Relaxed surfaces of Hf3BN2 (Immm)

Miller indices refer to the conventional cell with roughly a = 3.3 Å, b = 4.6 Å, c = 9.8 Å. A slab's termination, or an adsorbate's site, needn't be the most stable one. Unless it was free, the lattice is the bulk crystal's, which may come from another functional.

A (010) slab with NH added as an adsorbate (B8HHf24N17), relaxed in RPBE with the first 24 atoms held:
50
Lattice="6.6162 0 0 0 9.9206 0 0 0 21.9757" pbc="T T F"
B 1.654 4.96 6.088
B 4.962 4.96 6.088
N 1.654 1.586 6.266
N 4.962 1.586 6.266
Hf 0 3.228 6.344
Hf 3.308 3.228 6.344
Hf 0 6.692 6.344
Hf 3.308 6.692 6.344
N 1.654 8.334 6.266
N 4.962 8.334 6.266
Hf 0 0 6.391
Hf 3.308 0 6.391
N 0 3.318 8.501
N 3.308 3.318 8.501
Hf 1.654 4.96 8.535
Hf 4.962 4.96 8.535
N 0 6.603 8.501
N 3.308 6.603 8.501
B 0 0 8.618
B 3.308 0 8.618
Hf 1.654 1.655 8.648
Hf 4.962 1.655 8.648
Hf 1.654 8.266 8.648
Hf 4.962 8.266 8.648
Hf 0 3.311 10.81
Hf 3.308 3.314 10.803
B 1.655 4.961 10.846
B 4.961 4.961 10.846
Hf 0 6.616 10.846
Hf 3.308 6.621 10.827
Hf 3.308 9.905 10.944
N 1.645 1.637 10.969
N 4.971 1.637 10.969
N 1.662 8.282 10.984
N 4.954 8.282 10.984
Hf 0 9.874 10.972
Hf 1.683 1.8 13.098
Hf 4.933 1.8 13.098
Hf 1.64 4.964 13.065
Hf 4.976 4.964 13.065
N 0 6.464 13.137
N 0 3.394 13.19
N 3.308 3.377 13.221
N 3.308 6.593 13.211
Hf 1.673 8.187 13.207
Hf 4.943 8.187 13.207
B 3.308 0.033 13.391
B 0 0.081 13.538
N 0 8.887 14.532
H 0 9.164 15.513

A (103) slab with NH added as an adsorbate (B8HHf24N17), relaxed in RPBE with the first 24 atoms held:
50
Lattice="2.3252 7.0162 0 -9.301 0 0 0 0 22.0397" pbc="T T F"
B -4.65 4.702 6.143
B 0 4.702 6.143
N -4.65 0.008 6.307
N 0 0.008 6.307
N -6.976 2.319 6.269
Hf -4.65 2.295 6.337
N -2.325 2.319 6.269
Hf 0 2.295 6.337
Hf -6.976 0.045 6.414
Hf -2.325 0.045 6.414
Hf -6.976 4.671 6.369
Hf -2.325 4.671 6.369
Hf -6.976 2.338 8.647
B -4.65 2.344 8.587
Hf -2.325 2.338 8.647
B 0 2.344 8.587
N -6.976 4.681 8.562
Hf -4.65 4.677 8.629
N -2.325 4.681 8.562
Hf 0 4.677 8.629
Hf -6.976 7.01 8.622
N -4.65 7.008 8.557
Hf -2.325 7.01 8.622
N 0 7.008 8.557
Hf -6.974 0.001 10.893
Hf -2.322 0 10.879
Hf -4.659 2.341 10.92
Hf 0.01 2.348 10.914
Hf -2.346 4.676 10.9
B -2.327 7.005 10.944
N -6.972 2.341 10.982
N -2.329 2.347 10.96
Hf -6.952 4.66 10.97
N -4.65 4.677 10.984
N -0.002 4.67 10.973
B 2.323 7.007 10.959
Hf -2.346 2.293 13.099
Hf -0.062 4.693 13.134
Hf -4.632 0.039 13.189
Hf -0.025 0.11 13.183
Hf -6.964 2.27 13.199
N -4.576 2.287 13.169
Hf -4.647 4.678 13.224
N -2.341 0.033 13.26
N -6.99 0.058 13.283
N 0.031 2.371 13.254
B -2.343 4.659 13.387
B -6.998 4.722 13.486
N -6.363 3.901 14.582
H -6.587 4.151 15.544
